Relaxed structures: R-3c ScBO3(10-14) on I41/a HfGeO4(001)

2 cells of ScBO3(10-14) on 3 of HfGeO4(001), with [1-210] along [100]; the film is strained by +1.7% and −3.0% in the plane and +0.9% along its normal. The learned potential PET-MAD placed the film on the substrate, for up to three pairs of terminations. DFT then relaxed up to 6 Å on each side of the interface, with the rest of the substrate held and the rest of the film rigid, and the same atoms of each slab alone.

The strained slab of R-3c ScBO3(10-14) alone (28 B, 84 O and 28 Sc atoms), relaxed in r2SCAN+rVV10:
140
Lattice="4.8456 0 0 0 14.5368 0 0 0 32" pbc="T T F"
O 3.653 2.965 6.781
O 0.577 6.6 6.781
O 3.653 10.233 6.781
O 0.577 13.868 6.781
O 3.209 0.084 7.413
O 1.021 3.718 7.413
O 3.208 7.352 7.413
O 1.021 10.986 7.413
B 4.601 0.129 7.495
B 4.475 3.763 7.495
B 4.601 7.398 7.495
B 4.475 11.032 7.495
Sc 2.181 1.933 7.619
Sc 2.049 5.567 7.619
Sc 2.181 9.202 7.619
Sc 2.049 12.836 7.619
O 0.343 1.048 8.377
O 3.887 4.682 8.376
O 0.343 8.317 8.377
O 3.887 11.951 8.376
O 2.809 2.228 9.549
O 1.421 5.862 9.55
O 2.809 9.496 9.549
O 1.421 13.13 9.55
Sc 4.557 1.271 10.345
Sc 4.518 4.905 10.345
Sc 4.557 8.539 10.345
Sc 4.518 12.173 10.345
O 0.742 3.101 10.36
B 2.116 3.093 10.373
B 2.113 6.728 10.374
O 3.487 6.736 10.36
O 0.742 10.37 10.36
B 2.116 10.362 10.373
B 2.113 13.996 10.374
O 3.487 14.004 10.36
O 1.408 0.309 11.189
O 2.821 3.942 11.19
O 1.408 7.577 11.19
O 2.821 11.21 11.19
O 3.827 1.549 12.342
O 0.405 5.185 12.34
O 3.827 8.818 12.342
O 0.405 12.453 12.34
Sc 2.116 0.577 13.175
O 1.061 2.393 13.177
B 4.525 2.393 13.177
Sc 2.114 4.211 13.175
O 3.169 6.027 13.174
B 4.551 6.027 13.176
Sc 2.116 7.845 13.175
O 1.061 9.661 13.177
B 4.525 9.661 13.177
Sc 2.114 11.479 13.175
O 3.169 13.295 13.174
B 4.551 13.296 13.176
O 3.827 3.239 14.009
O 0.402 6.873 14.01
O 3.827 10.508 14.009
O 0.402 14.142 14.01
O 2.828 0.856 15.165
O 1.404 4.489 15.166
O 2.828 8.124 15.165
O 1.404 11.758 15.166
O 0.746 1.698 15.998
B 2.128 1.699 16.001
Sc 4.539 3.517 15.999
B 2.102 5.333 16.001
O 3.484 5.333 16.001
Sc 4.537 7.151 16
O 0.746 8.967 15.998
B 2.128 8.967 16.001
Sc 4.539 10.785 15.999
B 2.102 12.601 16.001
O 3.484 12.601 16.001
Sc 4.537 14.419 16
O 2.824 2.545 16.834
O 1.405 6.179 16.834
O 2.824 9.813 16.834
O 1.405 13.448 16.834
O 3.827 0.161 17.991
O 0.405 3.796 17.989
O 3.827 7.429 17.991
O 0.405 11.064 17.989
O 1.061 1.005 18.826
B 4.525 1.004 18.826
Sc 2.114 2.822 18.824
O 3.169 4.638 18.823
B 4.551 4.639 18.825
Sc 2.116 6.456 18.824
O 1.061 8.273 18.826
B 4.525 8.273 18.826
Sc 2.114 10.091 18.824
O 3.169 11.906 18.823
B 4.551 11.907 18.825
Sc 2.116 13.725 18.824
O 3.827 1.851 19.658
O 0.402 5.485 19.659
O 3.827 9.119 19.658
O 0.402 12.753 19.659
O 1.409 3.088 20.81
O 2.821 6.724 20.809
O 1.409 10.356 20.81
O 2.821 13.992 20.809
O 0.743 0.295 21.642
B 2.116 0.302 21.626
B 2.112 3.935 21.625
O 3.485 3.93 21.641
O 0.743 7.564 21.642
B 2.116 7.57 21.626
B 2.112 11.204 21.625
O 3.485 11.199 21.641
Sc 4.56 2.128 21.654
Sc 4.514 5.763 21.656
Sc 4.56 9.396 21.654
Sc 4.514 13.031 21.656
O 2.811 1.167 22.447
O 1.417 4.801 22.446
O 2.811 8.436 22.447
O 1.417 12.07 22.446
O 0.35 2.354 23.625
O 3.881 5.987 23.628
O 0.35 9.623 23.625
O 3.881 13.255 23.628
Sc 2.186 1.46 24.374
Sc 2.042 5.092 24.372
Sc 2.186 8.728 24.374
Sc 2.042 12.361 24.372
B 4.601 3.267 24.51
B 4.475 6.902 24.511
B 4.601 10.536 24.51
B 4.475 14.17 24.511
O 3.209 3.311 24.591
O 1.021 6.944 24.595
O 3.209 10.579 24.591
O 1.021 14.212 24.595
O 3.658 0.434 25.227
O 0.572 4.065 25.23
O 3.658 7.702 25.227
O 0.572 11.333 25.23
